Relaxed crystal structures

MgZrInB3 (R-3m), relaxed in r2SCAN:
{"group": "R-3m", "cell": {"a": 3.178, "c": 54.188}, "sites": [["Mg", "6c", 0, 0, 0.0962], ["Zr", "6c", 0, 0, 0.0326], ["In", "6c", 0, 0, 0.191], ["B", "6c", 0, 0, 0.268], ["B", "6c", 0, 0, 0.3333], ["B", "6c", 0, 0, 0.3988]]}
